Relaxed structures: P63/mmc Co(10-11) on P3112 V6C5(0001)

4 cells of Co(10-11) on 2 of V6C5(0001), with [1-210] along [11-20]; the film is strained by +2.9% and −3.1% in the plane and +0.1% along its normal. The learned potential PET-MAD placed the film on the substrate, for up to three pairs of terminations. DFT then relaxed up to 6 Å on each side of the interface, with the rest of the substrate held and the rest of the film rigid, and the same atoms of each slab alone.

The interface (C30Co56V36), relaxed in r2SCAN+rVV10:
122
Lattice="5.0746 0 0 0 8.7895 0 0 0 40.32" pbc="T T F"
C 1.678 1.011 6.898
C 4.215 5.405 6.898
V 3.241 0.992 7.996
V 3.451 4.042 7.995
V 0.703 5.387 7.996
V 0.913 8.437 7.995
V 0.9 2.354 8.098
V 3.437 6.749 8.098
C 5.073 0.986 9.105
C 2.537 2.451 9.105
C 0 3.914 9.094
C 2.536 5.381 9.105
C 0 6.846 9.105
C 2.537 8.309 9.094
V 1.753 0.875 10.343
V 4.119 2.45 10.257
V 1.745 4.01 10.257
V 4.29 5.27 10.343
V 1.581 6.844 10.257
V 4.282 8.404 10.257
C 3.393 0.968 11.496
C 3.389 3.898 11.496
C 0.856 5.363 11.496
C 0.852 8.293 11.496
V 5.005 0.863 12.713
V 2.672 2.443 12.701
V 2.468 5.258 12.713
V 0.135 6.838 12.701
V 5.014 4.011 12.786
V 2.476 8.406 12.786
C 1.692 0.977 13.879
C 4.25 2.454 13.879
C 1.673 3.896 13.879
C 4.229 5.372 13.879
C 1.713 6.849 13.879
C 4.211 8.291 13.879
V 0.906 2.336 14.972
V 3.25 3.903 15.046
V 3.443 6.731 14.972
V 0.713 8.298 15.046
V 3.452 1.092 15.057
V 0.915 5.487 15.057
C 5.073 0.988 16.253
C 2.523 2.447 16.257
C 2.535 5.387 16.258
C 5.072 6.847 16.256
V 1.608 1.107 17.501
V 4.157 2.34 17.482
V 1.801 3.91 17.481
V 4.169 5.496 17.467
V 1.616 6.732 17.514
V 4.355 8.301 17.477
C 3.343 0.975 18.617
C 3.413 3.909 18.573
C 3.376 6.872 18.628
C 0.831 2.475 18.675
C 0.839 5.364 18.666
C 0.839 8.312 18.666
V 4.986 0.967 19.739
V 5.043 3.93 19.688
V 2.585 5.355 19.712
V 2.568 8.324 19.684
V 2.543 2.487 19.789
V 5.017 6.867 19.817
C 4.257 8.331 21.09
C 3.002 3.959 21.193
Co 3.073 0.84 21.837
Co 1.548 5.227 21.833
Co 4.238 5.247 21.811
Co 0.665 0.773 21.9
Co 4.316 2.786 22.03
Co 1.697 2.855 22.13
Co 2.964 7.19 22.055
Co 0.456 7.264 22.206
Co 0.407 4.244 23.7
Co 2.985 4.246 23.66
Co 1.795 8.631 23.743
Co 4.27 8.655 23.723
Co 0.443 1.883 24.033
Co 2.989 1.9 24.019
Co 1.735 6.266 24.041
Co 4.256 6.282 24.022
Co 1.715 3.308 25.565
Co 4.25 3.301 25.57
Co 0.467 7.697 25.58
Co 3.006 7.686 25.59
Co 1.731 0.938 25.918
Co 4.26 0.933 25.916
Co 0.449 5.33 25.917
Co 2.992 5.314 25.909
Co 0.456 2.357 27.472
Co 2.993 2.357 27.472
Co 1.724 6.752 27.472
Co 4.261 6.752 27.472
Co 1.724 4.392 27.786
Co 4.261 4.392 27.786
Co 0.456 8.787 27.786
Co 2.993 8.787 27.786
Co 1.724 1.383 29.359
Co 4.261 1.383 29.359
Co 0.456 5.778 29.359
Co 2.993 5.778 29.359
Co 0.456 3.418 29.673
Co 2.993 3.418 29.673
Co 1.724 7.813 29.673
Co 4.261 7.813 29.673
Co 0.456 0.409 31.246
Co 2.993 0.409 31.246
Co 1.724 4.804 31.246
Co 4.261 4.804 31.246
Co 1.724 2.444 31.56
Co 4.261 2.444 31.56
Co 0.456 6.839 31.56
Co 2.993 6.839 31.56
Co 0.456 3.83 33.133
Co 2.993 3.83 33.133
Co 1.724 8.225 33.133
Co 4.261 8.225 33.133
Co 0.456 1.47 33.447
Co 2.993 1.47 33.447
Co 1.724 5.865 33.447
Co 4.261 5.865 33.447

The strained slab of P63/mmc Co(10-11) alone (Co56), relaxed in r2SCAN+rVV10:
56
Lattice="5.0746 0 0 0 8.7895 0 0 0 25.6" pbc="T T F"
Co 0.453 0.754 6.98
Co 2.99 0.754 6.98
Co 1.721 5.149 6.98
Co 4.258 5.149 6.98
Co 1.721 2.815 7.365
Co 4.258 2.815 7.365
Co 0.452 7.21 7.365
Co 2.99 7.21 7.365
Co 0.452 4.237 8.832
Co 2.99 4.237 8.832
Co 1.721 8.631 8.832
Co 4.258 8.631 8.832
Co 0.452 1.869 9.238
Co 2.99 1.869 9.238
Co 1.721 6.264 9.238
Co 4.258 6.264 9.238
Co 1.721 3.291 10.736
Co 4.258 3.291 10.736
Co 0.452 7.685 10.736
Co 2.99 7.685 10.736
Co 1.721 0.925 11.104
Co 4.258 0.925 11.104
Co 0.452 5.319 11.104
Co 2.99 5.319 11.104
Co 0.452 2.319 12.643
Co 2.99 2.319 12.643
Co 1.721 6.714 12.643
Co 4.258 6.714 12.643
Co 1.721 4.354 12.957
Co 4.258 4.354 12.957
Co 0.452 8.749 12.957
Co 2.99 8.749 12.957
Co 1.721 1.345 14.53
Co 4.258 1.345 14.53
Co 0.452 5.74 14.53
Co 2.99 5.74 14.53
Co 0.452 3.38 14.844
Co 2.99 3.38 14.844
Co 1.721 7.775 14.844
Co 4.258 7.775 14.844
Co 0.452 0.371 16.417
Co 2.99 0.371 16.417
Co 1.721 4.766 16.417
Co 4.258 4.766 16.417
Co 1.721 2.406 16.731
Co 4.258 2.406 16.731
Co 0.452 6.801 16.731
Co 2.99 6.801 16.731
Co 0.452 3.792 18.304
Co 2.99 3.792 18.304
Co 1.721 8.187 18.304
Co 4.258 8.187 18.304
Co 0.452 1.432 18.618
Co 2.99 1.432 18.618
Co 1.721 5.827 18.618
Co 4.258 5.827 18.618
